Relaxed surfaces of BZr5N4 (C2/m)

Miller indices refer to the conventional cell with roughly a = 10.9 Å, b = 3.3 Å, c = 8.1 Å, beta = 119.5°. A slab's termination, or an adsorbate's site, needn't be the most stable one. Unless it was free, the lattice is the bulk crystal's, which may come from another functional.

A (101) slab (4 B, 16 N and 20 Zr atoms), relaxed in r2SCAN:
40
Lattice="3.2807 0 0 0 16.4158 0 0 0 22.1052" pbc="T T F"
B 0 6.607 7.462
N 0 3.22 7.57
N 0 9.987 7.636
N 0 13.157 7.561
N 0 16.372 7.563
Zr 1.64 1.623 7.651
Zr 1.64 4.873 7.661
Zr 1.64 8.315 7.669
Zr 1.64 11.554 7.721
Zr 1.64 14.784 7.698
B 1.64 1.641 9.844
N 1.64 4.977 9.809
N 1.64 8.265 9.843
N 1.64 11.501 9.82
N 1.64 14.745 9.782
Zr 0 3.299 9.93
Zr 0 6.62 9.895
Zr 0 13.133 9.927
Zr 0 9.866 9.968
Zr 0 16.41 9.958
Zr 1.64 4.939 12.137
Zr 1.64 14.81 12.147
Zr 1.64 1.671 12.178
Zr 1.64 8.185 12.21
Zr 1.64 11.506 12.175
N 0 0.06 12.323
N 0 3.304 12.286
N 0 6.54 12.262
N 0 9.828 12.296
B 0 13.164 12.261
Zr 0 0.02 14.407
Zr 0 3.25 14.384
Zr 0 6.49 14.436
Zr 0 9.932 14.445
N 1.64 1.648 14.544
N 1.64 4.818 14.469
N 1.64 11.585 14.535
Zr 0 13.182 14.455
N 1.64 14.849 14.542
B 1.64 8.198 14.643

A (101) slab with H added as an adsorbate (8 B, 1 H, 32 N and 40 Zr atoms), relaxed in r2SCAN with the first 40 atoms held:
81
Lattice="6.5614 0 0 0 16.4158 0 0 0 22.1052" pbc="T T F"
B 0 6.607 6.212
B 3.281 6.607 6.212
N 0 3.22 6.32
N 3.281 3.22 6.32
N 0 13.157 6.311
N 3.281 13.157 6.311
N 0 16.372 6.313
N 3.281 16.372 6.313
Zr 1.64 1.623 6.401
Zr 4.921 1.623 6.401
Zr 1.64 4.873 6.411
Zr 4.921 4.873 6.411
Zr 1.64 8.315 6.419
Zr 4.921 8.315 6.419
N 0 9.987 6.386
N 3.281 9.987 6.386
Zr 1.64 14.784 6.448
Zr 4.921 14.784 6.448
Zr 1.64 11.554 6.471
Zr 4.921 11.554 6.471
N 1.64 14.745 8.532
N 4.921 14.745 8.532
B 1.64 1.641 8.594
B 4.921 1.641 8.594
N 1.64 4.977 8.559
N 4.921 4.977 8.559
Zr 0 6.62 8.645
Zr 3.281 6.62 8.645
N 1.64 8.265 8.593
N 4.921 8.265 8.593
N 1.64 11.501 8.57
N 4.921 11.501 8.57
Zr 0 3.299 8.68
Zr 3.281 3.299 8.68
Zr 0 9.866 8.718
Zr 3.281 9.866 8.718
Zr 0 13.133 8.677
Zr 3.281 13.133 8.677
Zr 0 16.41 8.708
Zr 3.281 16.41 8.708
Zr 1.64 1.667 10.926
Zr 4.921 1.671 10.927
Zr 1.64 4.936 10.884
Zr 4.921 4.936 10.869
Zr 1.64 8.173 10.949
Zr 1.64 11.503 10.922
Zr 4.921 11.507 10.916
Zr 1.64 14.807 10.895
Zr 4.921 14.81 10.895
N 0.001 3.3 11.034
N 3.279 3.3 11.034
N 3.287 6.541 11.017
N 6.555 6.541 11.017
Zr 4.921 8.19 10.959
B 3.281 13.163 11.01
B 6.561 13.163 11.01
N 0.001 0.06 11.069
N 3.279 0.06 11.069
N 0.002 9.826 11.054
N 3.278 9.826 11.054
Zr 0.003 3.249 13.128
Zr 3.278 3.249 13.128
Zr 3.282 0.022 13.154
Zr 6.56 0.022 13.154
N 1.64 4.808 13.216
N 4.921 4.849 13.209
Zr 3.298 6.486 13.175
Zr 6.544 6.486 13.175
Zr 3.297 9.954 13.186
Zr 6.545 9.954 13.186
Zr 0.002 13.185 13.204
Zr 3.279 13.185 13.204
N 1.64 1.652 13.291
N 4.921 1.653 13.298
N 1.64 11.599 13.281
N 4.921 11.587 13.3
N 1.64 14.855 13.291
N 4.921 14.858 13.295
B 4.921 8.203 13.375
B 1.64 8.228 13.455
H 1.64 7.35 14.373

A (101) slab with H added as an adsorbate (8 B, 1 H, 32 N and 40 Zr atoms), relaxed in r2SCAN with the first 40 atoms held:
81
Lattice="6.5614 0 0 0 16.4158 0 0 0 22.1052" pbc="T T F"
B 0 6.607 6.212
B 3.281 6.607 6.212
N 0 3.22 6.32
N 3.281 3.22 6.32
N 0 13.157 6.311
N 3.281 13.157 6.311
N 0 16.372 6.313
N 3.281 16.372 6.313
Zr 1.64 1.623 6.401
Zr 4.921 1.623 6.401
Zr 1.64 4.873 6.411
Zr 4.921 4.873 6.411
Zr 1.64 8.315 6.419
Zr 4.921 8.315 6.419
N 0 9.987 6.386
N 3.281 9.987 6.386
Zr 1.64 14.784 6.448
Zr 4.921 14.784 6.448
Zr 1.64 11.554 6.471
Zr 4.921 11.554 6.471
N 1.64 14.745 8.532
N 4.921 14.745 8.532
B 1.64 1.641 8.594
B 4.921 1.641 8.594
N 1.64 4.977 8.559
N 4.921 4.977 8.559
Zr 0 6.62 8.645
Zr 3.281 6.62 8.645
N 1.64 8.265 8.593
N 4.921 8.265 8.593
N 1.64 11.501 8.57
N 4.921 11.501 8.57
Zr 0 3.299 8.68
Zr 3.281 3.299 8.68
Zr 0 9.866 8.718
Zr 3.281 9.866 8.718
Zr 0 13.133 8.677
Zr 3.281 13.133 8.677
Zr 0 16.41 8.708
Zr 3.281 16.41 8.708
Zr 1.618 1.692 10.933
Zr 4.944 1.692 10.933
Zr 1.618 4.917 10.901
Zr 4.943 4.917 10.901
Zr 1.64 11.507 10.927
Zr 4.921 11.507 10.927
Zr 1.64 14.813 10.897
Zr 4.921 14.813 10.897
N 0 3.307 11.024
N 0 6.533 11.021
N 3.281 6.53 11.013
Zr 1.638 8.188 10.954
Zr 4.924 8.188 10.954
N 0 9.83 11.048
N 3.281 9.83 11.044
B 0 13.165 11.011
B 3.281 13.166 11.011
N 0 0.064 11.082
N 3.281 0.07 11.079
N 3.281 3.304 11.053
Zr 0 0.015 13.167
Zr 3.281 0.022 13.152
Zr 3.281 3.266 13.154
N 1.659 4.832 13.178
N 4.903 4.832 13.178
Zr 0 6.483 13.204
Zr 3.281 6.493 13.182
Zr 0 9.935 13.195
Zr 3.281 9.935 13.191
Zr 0 13.181 13.204
Zr 3.281 13.183 13.204
N 1.646 1.645 13.266
N 4.915 1.645 13.266
N 1.64 11.585 13.283
N 4.921 11.585 13.283
N 1.64 14.855 13.287
N 4.922 14.855 13.287
Zr 0 3.24 13.363
B 1.639 8.199 13.384
B 4.922 8.199 13.384
H 0 3.39 15.293

A (101) slab with OH added as an adsorbate (8 B, 1 H, 32 N, 1 O and 40 Zr atoms), relaxed in r2SCAN with the first 40 atoms held:
82
Lattice="6.5614 0 0 0 16.4158 0 0 0 22.1052" pbc="T T F"
B 0 6.607 6.212
B 3.281 6.607 6.212
N 0 3.22 6.32
N 3.281 3.22 6.32
N 0 13.157 6.311
N 3.281 13.157 6.311
N 0 16.372 6.313
N 3.281 16.372 6.313
Zr 1.64 1.623 6.401
Zr 4.921 1.623 6.401
Zr 1.64 4.873 6.411
Zr 4.921 4.873 6.411
Zr 1.64 8.315 6.419
Zr 4.921 8.315 6.419
N 0 9.987 6.386
N 3.281 9.987 6.386
Zr 1.64 14.784 6.448
Zr 4.921 14.784 6.448
Zr 1.64 11.554 6.471
Zr 4.921 11.554 6.471
N 1.64 14.745 8.532
N 4.921 14.745 8.532
B 1.64 1.641 8.594
B 4.921 1.641 8.594
N 1.64 4.977 8.559
N 4.921 4.977 8.559
Zr 0 6.62 8.645
Zr 3.281 6.62 8.645
N 1.64 8.265 8.593
N 4.921 8.265 8.593
N 1.64 11.501 8.57
N 4.921 11.501 8.57
Zr 0 3.299 8.68
Zr 3.281 3.299 8.68
Zr 0 9.866 8.718
Zr 3.281 9.866 8.718
Zr 0 13.133 8.677
Zr 3.281 13.133 8.677
Zr 0 16.41 8.708
Zr 3.281 16.41 8.708
Zr 1.616 1.693 10.932
Zr 4.946 1.693 10.932
Zr 1.619 4.919 10.897
Zr 4.943 4.918 10.898
Zr 1.64 11.507 10.925
Zr 4.922 11.507 10.925
Zr 1.64 14.814 10.895
Zr 4.921 14.814 10.895
N 3.281 3.306 11.046
N 0 6.536 11.014
N 3.281 6.53 11.012
Zr 1.639 8.19 10.952
Zr 4.922 8.19 10.953
N 0 9.83 11.048
N 3.281 9.83 11.045
B 0 13.166 11.011
B 3.281 13.166 11.011
N 0 0.065 11.081
N 3.281 0.07 11.079
N 0 3.303 11.067
Zr 3.281 3.265 13.139
Zr 0 0.014 13.161
Zr 3.281 0.022 13.15
N 1.66 4.834 13.176
N 4.902 4.834 13.178
Zr 0 6.488 13.185
Zr 3.281 6.493 13.179
Zr 0 9.936 13.194
Zr 3.281 9.936 13.19
Zr 0 13.181 13.203
Zr 3.281 13.183 13.203
N 1.653 1.64 13.258
N 4.908 1.639 13.257
N 1.64 11.587 13.284
N 4.921 11.586 13.284
N 1.64 14.855 13.288
N 4.922 14.855 13.288
Zr 0.001 3.247 13.45
B 1.639 8.199 13.385
B 4.922 8.199 13.386
O 0.001 3.336 15.422
H 6.487 3.744 16.279

A (101) slab with OH added as an adsorbate (8 B, 1 H, 32 N, 1 O and 40 Zr atoms), relaxed in r2SCAN with the first 40 atoms held:
82
Lattice="6.5614 0 0 0 16.4158 0 0 0 22.1052" pbc="T T F"
B 0 6.607 6.212
B 3.281 6.607 6.212
N 0 3.22 6.32
N 3.281 3.22 6.32
N 0 13.157 6.311
N 3.281 13.157 6.311
N 0 16.372 6.313
N 3.281 16.372 6.313
Zr 1.64 1.623 6.401
Zr 4.921 1.623 6.401
Zr 1.64 4.873 6.411
Zr 4.921 4.873 6.411
Zr 1.64 8.315 6.419
Zr 4.921 8.315 6.419
N 0 9.987 6.386
N 3.281 9.987 6.386
Zr 1.64 14.784 6.448
Zr 4.921 14.784 6.448
Zr 1.64 11.554 6.471
Zr 4.921 11.554 6.471
N 1.64 14.745 8.532
N 4.921 14.745 8.532
B 1.64 1.641 8.594
B 4.921 1.641 8.594
N 1.64 4.977 8.559
N 4.921 4.977 8.559
Zr 0 6.62 8.645
Zr 3.281 6.62 8.645
N 1.64 8.265 8.593
N 4.921 8.265 8.593
N 1.64 11.501 8.57
N 4.921 11.501 8.57
Zr 0 3.299 8.68
Zr 3.281 3.299 8.68
Zr 0 9.866 8.718
Zr 3.281 9.866 8.718
Zr 0 13.133 8.677
Zr 3.281 13.133 8.677
Zr 0 16.41 8.708
Zr 3.281 16.41 8.708
Zr 1.658 1.686 10.93
Zr 4.904 1.684 10.928
Zr 1.655 4.945 10.886
Zr 4.904 4.944 10.881
Zr 1.642 11.505 10.931
Zr 4.92 11.506 10.931
Zr 1.64 14.813 10.901
Zr 4.922 14.813 10.901
N 0 3.301 11.014
N 0 6.542 10.997
N 3.28 6.532 11.049
Zr 1.661 8.176 10.963
Zr 4.903 8.178 10.961
N 0.001 9.826 11.049
B 0 13.164 11.014
B 3.281 13.166 11.015
N 0 0.071 11.085
N 3.281 0.067 11.088
N 3.279 3.299 11.085
N 3.281 9.829 11.061
Zr 6.558 3.275 13.102
N 1.538 4.834 13.081
N 5.007 4.835 13.067
Zr 0 0.026 13.159
Zr 3.281 0.031 13.168
Zr 0.001 6.491 13.163
Zr 0 9.927 13.192
Zr 3.282 9.933 13.21
Zr 0 13.183 13.206
Zr 3.281 13.185 13.208
N 1.655 1.676 13.303
N 4.905 1.675 13.296
Zr 3.288 3.3 13.307
Zr 3.29 6.419 13.336
N 1.643 11.581 13.287
N 4.92 11.581 13.288
N 1.638 14.863 13.294
N 4.923 14.863 13.294
B 1.653 8.183 13.412
B 4.912 8.185 13.405
O 3.344 4.663 15.022
H 2.538 4.688 15.547

A (31-2) slab (4 B, 16 N and 20 Zr atoms), relaxed in r2SCAN:
40
Lattice="7.339 0 0 -0.0123 7.3717 0 0 0 22.0275" pbc="T T F"
B 2.948 5.912 7.392
N 5.85 4.39 7.537
N 7.337 0.08 7.575
N 4.439 1.485 7.616
N 1.442 2.929 7.565
Zr 3.66 3.677 7.639
Zr 0.7 5.153 7.574
Zr 2.2 0.756 7.669
Zr 6.609 2.224 7.686
Zr 5.16 6.646 7.658
N 2.223 0.761 9.792
N 6.588 2.206 9.778
N 3.663 3.651 9.775
B 0.73 5.173 9.799
N 5.135 6.691 9.784
Zr 4.395 1.485 9.909
Zr 1.449 2.984 9.903
Zr 5.849 4.455 9.868
Zr 2.947 5.884 9.887
Zr 0.018 7.353 9.91
Zr 2.211 0.751 12.119
Zr 6.576 2.254 12.118
Zr 3.647 3.723 12.141
Zr 5.145 6.623 12.125
N 0.018 0.029 12.249
N 4.384 1.475 12.236
N 1.459 2.917 12.243
B 5.864 4.435 12.229
Zr 0.745 5.152 12.16
N 2.931 5.956 12.253
Zr 7.336 0.012 14.341
N 2.167 0.751 14.411
Zr 4.406 1.48 14.358
Zr 1.434 2.962 14.37
Zr 2.934 5.93 14.388
N 6.609 2.156 14.453
Zr 5.894 4.454 14.454
N 0.744 5.218 14.491
N 5.152 6.679 14.463
B 3.646 3.695 14.636

A (31-2) slab with H added as an adsorbate (4 B, 1 H, 16 N and 20 Zr atoms), relaxed in r2SCAN with the first 20 atoms held:
41
Lattice="7.339 0 0 -0.0123 7.3717 0 0 0 22.0275" pbc="T T F"
B 2.948 5.912 6.142
N 7.337 0.08 6.325
N 1.442 2.929 6.315
N 5.85 4.39 6.287
Zr 0.7 5.153 6.324
Zr 2.2 0.756 6.419
N 4.439 1.485 6.366
Zr 6.609 2.224 6.436
Zr 3.66 3.677 6.389
Zr 5.16 6.646 6.408
N 2.223 0.761 8.542
N 6.588 2.206 8.528
N 3.663 3.651 8.525
B 0.73 5.173 8.549
N 5.135 6.691 8.534
Zr 5.849 4.455 8.618
Zr 2.947 5.884 8.637
Zr 4.395 1.485 8.659
Zr 1.449 2.984 8.653
Zr 0.018 7.353 8.66
Zr 2.212 0.748 10.851
Zr 6.579 2.248 10.858
Zr 3.653 3.724 10.881
Zr 0.747 5.153 10.898
Zr 5.144 6.628 10.868
N 0.018 0.029 10.988
N 4.384 1.472 10.98
N 1.467 2.916 10.993
B 5.862 4.433 10.986
N 2.927 5.954 11.008
Zr 0 0.002 13.079
Zr 4.429 1.456 13.097
Zr 1.399 2.942 13.104
Zr 2.927 5.948 13.129
N 2.171 0.716 13.152
N 6.617 2.145 13.208
Zr 5.915 4.462 13.203
N 0.724 5.201 13.242
N 5.155 6.686 13.218
B 3.633 3.665 13.5
H 4.012 4.509 14.37

A (31-2) slab with H added as an adsorbate (4 B, 1 H, 16 N and 20 Zr atoms), relaxed in r2SCAN with the first 20 atoms held:
41
Lattice="7.339 0 0 -0.0123 7.3717 0 0 0 22.0275" pbc="T T F"
B 2.948 5.912 6.142
N 7.337 0.08 6.325
N 1.442 2.929 6.315
N 5.85 4.39 6.287
Zr 0.7 5.153 6.324
Zr 2.2 0.756 6.419
N 4.439 1.485 6.366
Zr 6.609 2.224 6.436
Zr 3.66 3.677 6.389
Zr 5.16 6.646 6.408
N 2.223 0.761 8.542
N 6.588 2.206 8.528
N 3.663 3.651 8.525
B 0.73 5.173 8.549
N 5.135 6.691 8.534
Zr 5.849 4.455 8.618
Zr 2.947 5.884 8.637
Zr 4.395 1.485 8.659
Zr 1.449 2.984 8.653
Zr 0.018 7.353 8.66
Zr 2.176 0.733 10.886
Zr 6.591 2.231 10.885
Zr 3.643 3.724 10.896
Zr 0.729 5.183 10.92
Zr 5.174 6.641 10.889
N 0.013 0.032 10.979
N 4.378 1.478 10.997
N 1.459 2.916 11.007
B 5.861 4.431 10.98
N 2.932 5.958 11.014
N 2.183 0.758 13.136
Zr 4.407 1.478 13.122
Zr 1.432 2.956 13.137
N 6.596 2.177 13.182
Zr 5.896 4.456 13.212
N 0.755 5.192 13.214
Zr 2.921 5.933 13.156
N 5.136 6.676 13.19
Zr 7.33 0.022 13.318
B 3.645 3.699 13.367
H 0.076 0.039 15.245

A (31-2) slab with OH added as an adsorbate (4 B, 1 H, 16 N, 1 O and 20 Zr atoms), relaxed in r2SCAN with the first 20 atoms held:
42
Lattice="7.339 0 0 -0.0123 7.3717 0 0 0 22.0275" pbc="T T F"
B 2.948 5.912 6.142
N 7.337 0.08 6.325
N 1.442 2.929 6.315
N 5.85 4.39 6.287
Zr 0.7 5.153 6.324
Zr 2.2 0.756 6.419
N 4.439 1.485 6.366
Zr 6.609 2.224 6.436
Zr 3.66 3.677 6.389
Zr 5.16 6.646 6.408
N 2.223 0.761 8.542
N 6.588 2.206 8.528
N 3.663 3.651 8.525
B 0.73 5.173 8.549
N 5.135 6.691 8.534
Zr 5.849 4.455 8.618
Zr 2.947 5.884 8.637
Zr 4.395 1.485 8.659
Zr 1.449 2.984 8.653
Zr 0.018 7.353 8.66
Zr 2.175 0.731 10.882
Zr 6.593 2.23 10.885
Zr 3.645 3.722 10.89
Zr 0.729 5.187 10.918
Zr 5.177 6.641 10.89
N 0.015 0.029 11.018
N 4.378 1.478 10.993
N 1.46 2.917 11.003
B 5.861 4.429 10.977
N 2.935 5.957 11.008
N 2.186 0.755 13.133
Zr 4.405 1.476 13.111
Zr 1.432 2.96 13.125
Zr 2.927 5.931 13.142
N 6.595 2.183 13.176
Zr 5.897 4.449 13.201
N 0.758 5.182 13.209
N 5.127 6.674 13.181
Zr 7.335 0.023 13.398
B 3.647 3.697 13.372
O 0.029 0.024 15.366
H 7.208 0.208 16.287

A (31-2) slab with OH added as an adsorbate (4 B, 1 H, 16 N, 1 O and 20 Zr atoms), relaxed in r2SCAN with the first 20 atoms held:
42
Lattice="7.339 0 0 -0.0123 7.3717 0 0 0 22.0275" pbc="T T F"
B 2.948 5.912 6.142
N 7.337 0.08 6.325
N 1.442 2.929 6.315
N 5.85 4.39 6.287
Zr 0.7 5.153 6.324
Zr 2.2 0.756 6.419
N 4.439 1.485 6.366
Zr 6.609 2.224 6.436
Zr 3.66 3.677 6.389
Zr 5.16 6.646 6.408
N 2.223 0.761 8.542
N 6.588 2.206 8.528
N 3.663 3.651 8.525
B 0.73 5.173 8.549
N 5.135 6.691 8.534
Zr 5.849 4.455 8.618
Zr 2.947 5.884 8.637
Zr 4.395 1.485 8.659
Zr 1.449 2.984 8.653
Zr 0.018 7.353 8.66
Zr 2.223 0.751 10.878
Zr 6.553 2.237 10.872
Zr 3.645 3.723 10.914
Zr 0.761 5.166 10.911
Zr 5.135 6.616 10.898
N 0.015 0.027 10.992
N 4.375 1.475 11.035
N 1.456 2.928 10.992
B 5.867 4.424 10.978
N 2.938 5.963 11.046
N 2.085 0.825 13.034
Zr 7.332 0.028 13.08
Zr 1.416 2.97 13.119
N 5.26 6.631 13.085
N 6.584 2.152 13.226
Zr 5.907 4.444 13.198
N 0.76 5.233 13.249
Zr 4.343 1.429 13.275
Zr 2.943 5.976 13.301
B 3.638 3.703 13.414
O 3.565 0.012 14.952
H 4.268 6.999 15.471
